Relaxed crystal structures

W7Ge2 (I4/mmm), relaxed in r2SCAN:
{"group": "I4/mmm", "cell": {"a": 3.204, "c": 27.303}, "sites": [["W", "2a", 0, 0, 0], ["W", "4e", 0, 0, 0.4426], ["W", "4e", 0, 0, 0.1144], ["W", "4e", 0, 0, 0.3268], ["Ge", "4e", 0, 0, 0.2212]]}

W7As2 (I4/mmm), relaxed in r2SCAN:
{"group": "I4/mmm", "cell": {"a": 3.202, "c": 29.65}, "sites": [["W", "2a", 0, 0, 0], ["W", "4e", 0, 0, 0.447], ["W", "4e", 0, 0, 0.1054], ["W", "4e", 0, 0, 0.3422], ["As", "4e", 0, 0, 0.2025]]}

W5Re2Ge2 (I4/mmm), relaxed in r2SCAN:
{"group": "I4/mmm", "cell": {"a": 3.184, "c": 27.171}, "sites": [["W", "2a", 0, 0, 0], ["W", "4e", 0, 0, 0.442], ["W", "4e", 0, 0, 0.1136], ["Re", "4e", 0, 0, 0.3246], ["Ge", "4e", 0, 0, 0.2207]]}

TaW2Ge (P4/nmm), relaxed in r2SCAN:
{"group": "P4/nmm", "origin": 2, "cell": {"a": 3.25, "c": 12.242}, "sites": [["Ge", "2c", 0.25, 0.25, 0.0658], ["Ta", "2c", 0.25, 0.25, 0.8198], ["W", "2c", 0.25, 0.25, 0.3111], ["W", "2c", 0.25, 0.25, 0.5644]]}

W6GeSi (Pmma), relaxed in r2SCAN:
{"group": "Pmma", "cell": {"a": 4.522, "b": 4.522, "c": 11.926}, "sites": [["Si", "2e", 0.25, 0, 0.063], ["Ge", "2f", 0.25, 0.5, 0.9392], ["W", "2f", 0.25, 0.5, 0.1707], ["W", "2e", 0.25, 0, 0.8317], ["W", "2e", 0.25, 0, 0.304], ["W", "2f", 0.25, 0.5, 0.696], ["W", "2f", 0.25, 0.5, 0.4352], ["W", "2e", 0.25, 0, 0.5652]]}

W7Re2 (I4/mmm), relaxed in r2SCAN:
{"group": "I4/mmm", "cell": {"a": 3.151, "c": 28.39}, "sites": [["W", "2a", 0, 0, 0], ["Re", "4e", 0, 0, 0.4449], ["W", "4e", 0, 0, 0.1104], ["W", "4e", 0, 0, 0.3339], ["W", "4e", 0, 0, 0.2219]]}

W15Ge (Pm-3m), relaxed in r2SCAN:
{"group": "Pm-3m", "cell": {"a": 6.322}, "sites": [["Ge", "1a", 0, 0, 0], ["W", "1b", 0.5, 0.5, 0.5], ["W", "3c", 0, 0.5, 0.5], ["W", "3d", 0.5, 0, 0], ["W", "8g", 0.2512, 0.2512, 0.2512]]}

W7Ge (P4/mmm), relaxed in r2SCAN:
{"group": "P4/mmm", "cell": {"a": 3.198, "c": 12.251}, "sites": [["Ge", "1a", 0, 0, 0], ["W", "2h", 0.5, 0.5, 0.1196], ["W", "2g", 0, 0, 0.2436], ["W", "2h", 0.5, 0.5, 0.3726], ["W", "1b", 0, 0, 0.5]]}

W6GaSi (Pmma), relaxed in r2SCAN:
{"group": "Pmma", "cell": {"a": 4.521, "b": 4.52, "c": 11.934}, "sites": [["Si", "2e", 0.25, 0, 0.062], ["Ga", "2f", 0.25, 0.5, 0.9444], ["W", "2f", 0.25, 0.5, 0.1752], ["W", "2e", 0.25, 0, 0.8274], ["W", "2e", 0.25, 0, 0.3025], ["W", "2f", 0.25, 0.5, 0.6996], ["W", "2f", 0.25, 0.5, 0.4362], ["W", "2e", 0.25, 0, 0.5645]]}

TaW5Si2 (Pmma), relaxed in r2SCAN:
{"group": "Pmma", "cell": {"a": 4.527, "b": 4.526, "c": 11.904}, "sites": [["Si", "2e", 0.25, 0, 0.0581], ["Si", "2f", 0.25, 0.5, 0.9422], ["Ta", "2f", 0.25, 0.5, 0.1696], ["W", "2e", 0.25, 0, 0.8325], ["W", "2e", 0.25, 0, 0.3034], ["W", "2f", 0.25, 0.5, 0.6972], ["W", "2f", 0.25, 0.5, 0.4343], ["W", "2e", 0.25, 0, 0.5657]]}

W2Re (C2/m), relaxed in r2SCAN:
{"group": "C2/m", "cell": {"a": 4.515, "b": 3.123, "c": 13.246, "beta": 92.4}, "sites": [["Re", "4i", 0.1919, 0, 0.0793], ["W", "4i", 0.7145, 0, 0.2456], ["W", "4i", 0.2391, 0, 0.415]]}

WIr (P2/m), relaxed in PBEsol:
{"group": "P2/m", "cell": {"a": 4.81, "b": 2.752, "c": 17.914, "beta": 89.71}, "sites": [["Ir", "2m", 0.1654, 0, 0.0647], ["Ir", "2n", 0.6648, 0.5, 0.0644], ["W", "2m", 0.8321, 0, 0.1823], ["W", "2n", 0.3317, 0.5, 0.1864], ["Ir", "2m", 0.1746, 0, 0.3116], ["W", "2n", 0.6723, 0.5, 0.3175], ["Ir", "2m", 0.8276, 0, 0.4384], ["W", "2n", 0.3295, 0.5, 0.4372]]}

WIr (P2/m), relaxed in r2SCAN:
{"group": "P2/m", "cell": {"a": 4.826, "b": 2.765, "c": 58.109, "beta": 89.86}, "sites": [["Ir", "2m", 0.1661, 0, 0.0202], ["Ir", "2n", 0.6654, 0.5, 0.02], ["W", "2m", 0.8335, 0, 0.0565], ["W", "2n", 0.3332, 0.5, 0.0578], ["Ir", "2m", 0.1805, 0, 0.0965], ["W", "2n", 0.6774, 0.5, 0.0985], ["Ir", "2m", 0.834, 0, 0.1357], ["W", "2n", 0.3356, 0.5, 0.1355], ["Ir", "2m", 0.1842, 0, 0.1739], ["W", "2n", 0.6793, 0.5, 0.1743], ["Ir", "2m", 0.8303, 0, 0.2125], ["W", "2n", 0.3337, 0.5, 0.2122], ["Ir", "2m", 0.1829, 0, 0.2507], ["W", "2n", 0.6782, 0.5, 0.2509], ["Ir", "2m", 0.8283, 0, 0.2891], ["W", "2n", 0.3325, 0.5, 0.289], ["Ir", "2m", 0.1813, 0, 0.3274], ["W", "2n", 0.6768, 0.5, 0.3275], ["Ir", "2m", 0.8267, 0, 0.3658], ["W", "2n", 0.331, 0.5, 0.3657], ["Ir", "2m", 0.1796, 0, 0.4041], ["W", "2n", 0.675, 0.5, 0.4042], ["Ir", "2m", 0.8248, 0, 0.4425], ["W", "2n", 0.329, 0.5, 0.4425], ["Ir", "2m", 0.1774, 0, 0.4808], ["W", "2n", 0.673, 0.5, 0.4808]]}

WPt (P2/m), relaxed in PBEsol:
{"group": "P2/m", "cell": {"a": 4.929, "b": 2.732, "c": 18.063, "beta": 89.66}, "sites": [["Pt", "2m", 0.1663, 0, 0.0659], ["Pt", "2n", 0.6638, 0.5, 0.0668], ["W", "2m", 0.8352, 0, 0.1858], ["W", "2n", 0.336, 0.5, 0.1881], ["Pt", "2m", 0.1686, 0, 0.3123], ["W", "2n", 0.6654, 0.5, 0.3141], ["Pt", "2m", 0.8376, 0, 0.4375], ["W", "2n", 0.3372, 0.5, 0.4386]]}

WIr (Pnma), relaxed in r2SCAN:
{"group": "Pnma", "cell": {"a": 4.838, "b": 4.44, "c": 5.555}, "sites": [["W", "4c", 0.0933, 0.25, 0.122], ["Ir", "4c", 0.0857, 0.25, 0.6248]]}

WIr (Pmma), relaxed in r2SCAN:
{"group": "Pmma", "cell": {"a": 8.946, "b": 2.767, "c": 4.807}, "sites": [["Ir", "2a", 0, 0, 0], ["W", "2d", 0, 0.5, 0.5], ["Ir", "2e", 0.25, 0, 0.3398], ["W", "2f", 0.25, 0.5, 0.834]]}

WIr (P4/mmm), relaxed in r2SCAN:
{"group": "P4/mmm", "cell": {"a": 2.759, "c": 3.909}, "sites": [["Ir", "1a", 0, 0, 0], ["W", "1d", 0.5, 0.5, 0.5]]}
